Relaxed structures: Al0.75Ga0.25P0.25Sb0.75/GaSb on GaSb(001)

Each layer is strained to the substrate's lattice, and an alloy is one quasirandom cell.

Bulk Al0.75Ga0.25P0.25Sb0.75, strained in its (001) plane (12 Al, 4 Ga, 4 P and 12 Sb atoms), relaxed in r2SCAN+rVV10:
32
Lattice="8.6394 0 0 0 8.6394 0 0 0 11.6689" pbc="T T T"
Ga 0.054 4.313 0.512
Al 0.134 0.006 0.611
Al 4.306 4.31 0.671
Ga 4.166 0.005 0.819
P 2.107 0.011 2.081
Sb 6.502 0.002 2.088
Sb 2.13 4.316 2.126
Sb 6.533 4.309 2.118
Ga 2.129 2.006 3.478
Al 2.133 6.658 3.464
Ga 6.495 2.115 3.638
Al 6.489 6.516 3.648
Sb 0.049 2.1 5.09
Sb 4.26 2.106 5.096
Sb 0.055 6.543 5.094
Sb 4.25 6.534 5.11
Al 0.033 4.321 6.521
Al 4.283 4.317 6.605
Al 0.153 0 6.7
Al 4.14 0.002 6.766
P 2.094 -0.001 8.127
Sb 6.517 0.002 8.084
Sb 2.109 4.316 8.127
Sb 6.531 4.318 8.108
Al 1.995 2.011 9.499
Al 1.997 6.625 9.502
Al 6.668 2.121 9.644
Al 6.668 6.517 9.646
Sb 4.284 2.098 10.906
Sb 4.285 6.536 10.917
P 0.062 2.107 10.952
P 0.062 6.532 10.956

A superlattice of the two layers (16 Al, 32 Ga, 5 P and 43 Sb atoms), relaxed in r2SCAN:
96
Lattice="8.6394 0 0 0 8.6394 0 0 0 35.839" pbc="T T T"
Al 4.335 4.31 0.622
Ga 4.168 0.004 0.707
Ga 8.629 4.313 0.653
Al 0.171 0.006 0.765
P 2.188 0.011 2.119
Sb 6.457 0.003 2.099
Sb 2.17 4.315 2.125
Sb 6.473 4.309 2.2
Ga 2.184 2.02 3.505
Al 2.186 6.644 3.485
Ga 6.454 2.101 3.676
Al 6.451 6.531 3.683
Sb 0.054 2.098 5.068
Sb 0.062 6.547 5.069
Sb 4.262 2.105 5.166
Sb 4.252 6.539 5.175
Al 0.033 4.323 6.503
Al 4.289 4.32 6.648
Al 0.158 0.001 6.684
Al 4.139 0.003 6.81
P 2.083 0.001 8.129
Sb 6.53 0.003 8.089
Sb 2.097 4.318 8.13
Sb 6.546 4.32 8.117
Al 1.991 2.008 9.492
Al 1.992 6.631 9.495
Al 6.675 2.122 9.645
Al 6.674 6.52 9.647
P 0.068 2.104 10.941
Sb 4.279 2.095 10.898
P 0.068 6.538 10.945
Sb 4.28 6.542 10.907
Ga 0.067 4.315 12.145
Al 0.135 0.007 12.263
Al 4.279 4.313 12.32
Ga 4.166 0.005 12.489
P 2.094 0.012 13.743
Sb 6.517 0.004 13.75
Sb 6.541 4.311 13.7
Sb 2.111 4.318 13.797
Ga 2.112 1.999 15.148
Al 2.112 6.666 15.131
Ga 6.519 2.16 15.243
Al 6.518 6.474 15.252
Sb 4.294 2.134 16.675
Sb 4.283 6.505 16.683
Sb 0.021 2.129 16.764
Sb 0.031 6.512 16.773
Ga 4.324 0.002 18.243
Ga 0.044 4.318 18.246
Ga 4.269 4.317 18.187
Ga 8.632 0.003 18.315
Sb 6.462 4.317 19.704
Sb 2.176 0.003 19.788
Sb 6.459 0.003 19.795
Sb 2.173 4.316 19.79
Ga 2.169 2.158 21.309
Ga 6.465 2.183 21.279
Ga 2.17 6.48 21.303
Ga 6.465 6.457 21.275
Sb 4.324 2.166 22.827
Sb 8.63 2.166 22.804
Sb 4.324 6.472 22.824
Sb 8.631 6.473 22.8
Ga 4.319 4.32 24.349
Ga 8.638 4.32 24.333
Ga 4.322 8.638 24.341
Ga 8.634 8.638 24.324
Sb 2.155 4.319 25.86
Sb 6.482 4.319 25.86
Sb 2.154 8.638 25.858
Sb 6.482 8.638 25.858
Ga 2.157 2.163 27.385
Ga 6.48 2.159 27.379
Ga 2.157 6.474 27.385
Ga 6.48 6.478 27.378
Sb 4.324 2.163 28.904
Sb 8.633 2.165 28.905
Sb 4.324 6.474 28.903
Sb 8.633 6.472 28.903
Ga 4.336 4.32 30.438
Ga 8.62 4.32 30.439
Ga 0.002 8.637 30.41
Ga 4.316 8.637 30.419
Sb 2.157 4.32 31.926
Sb 2.152 8.636 31.934
Sb 6.485 8.637 31.927
Sb 6.478 4.32 32.005
Ga 2.149 2.165 33.44
Ga 2.149 6.47 33.448
Ga 6.486 2.116 33.494
Ga 6.485 6.521 33.501
Sb 0.024 2.137 35.004
Sb 4.292 2.126 34.972
Sb 0.024 6.501 35.015
Sb 4.292 6.507 34.985
